Relaxed crystal structures

Y3NiAlS7 (P63), relaxed in r2SCAN:
{"group": "P6_3", "cell": {"a": 9.578, "c": 6.148}, "sites": [["Y", "6c", 0.1545, 0.3769, 0], ["Ni", "2a", 0, 0, 0.3336], ["Al", "2b", "1/3", "2/3", 0.4258], ["S", "2b", "1/3", "2/3", 0.7882], ["S", "6c", 0.0906, 0.5693, 0.2717], ["S", "6c", 0.1003, 0.2314, 0.5944]]}

Dy3NiGaSe7 (P63), relaxed in r2SCAN:
{"group": "P6_3", "cell": {"a": 9.965, "c": 6.469}, "sites": [["Dy", "6c", 0.1597, 0.376, 0], ["Ni", "2a", 0, 0, 0.1676], ["Ga", "2b", "1/3", "2/3", 0.5761], ["Se", "2b", "1/3", "2/3", 0.2079], ["Se", "6c", 0.0841, 0.5631, 0.7327], ["Se", "6c", 0.1047, 0.235, 0.404]]}

NiSc3AlS7 (P63), relaxed in r2SCAN:
{"group": "P6_3", "cell": {"a": 9.647, "c": 5.985}, "sites": [["Sc", "6c", 0.1271, 0.3987, 0], ["Ni", "2a", 0, 0, 0.4958], ["Al", "2b", "1/3", "2/3", 0.4165], ["S", "2b", "1/3", "2/3", 0.7863], ["S", "6c", 0.1034, 0.6174, 0.2489], ["S", "6c", 0.1712, 0.2216, 0.7459]]}

Y3NiAlSe7 (P63), relaxed in r2SCAN:
{"group": "P6_3", "cell": {"a": 9.995, "c": 6.48}, "sites": [["Y", "6c", 0.1581, 0.3767, 0], ["Ni", "2a", 0, 0, 0.3326], ["Al", "2b", "1/3", "2/3", 0.4232], ["Se", "2b", "1/3", "2/3", 0.789], ["Se", "6c", 0.0867, 0.5655, 0.2692], ["Se", "6c", 0.1037, 0.2341, 0.5967]]}

Y3NiGaS7 (P63), relaxed in r2SCAN:
{"group": "P6_3", "cell": {"a": 9.587, "c": 6.149}, "sites": [["Y", "6c", 0.1548, 0.3764, 0], ["Ni", "2a", 0, 0, 0.3334], ["Ga", "2b", "1/3", "2/3", 0.4271], ["S", "2b", "1/3", "2/3", 0.7917], ["S", "6c", 0.0885, 0.5682, 0.2697], ["S", "6c", 0.1006, 0.2314, 0.5941]]}

Y3NiAlTe7 (P63), relaxed in r2SCAN:
{"group": "P6_3", "cell": {"a": 10.771, "c": 7.016}, "sites": [["Y", "6c", 0.1575, 0.3747, 0], ["Ni", "2a", 0, 0, 0.3355], ["Al", "2b", "1/3", "2/3", 0.4227], ["Te", "2b", "1/3", "2/3", 0.7936], ["Te", "6c", 0.0833, 0.5653, 0.2666], ["Te", "6c", 0.1038, 0.2332, 0.6004]]}
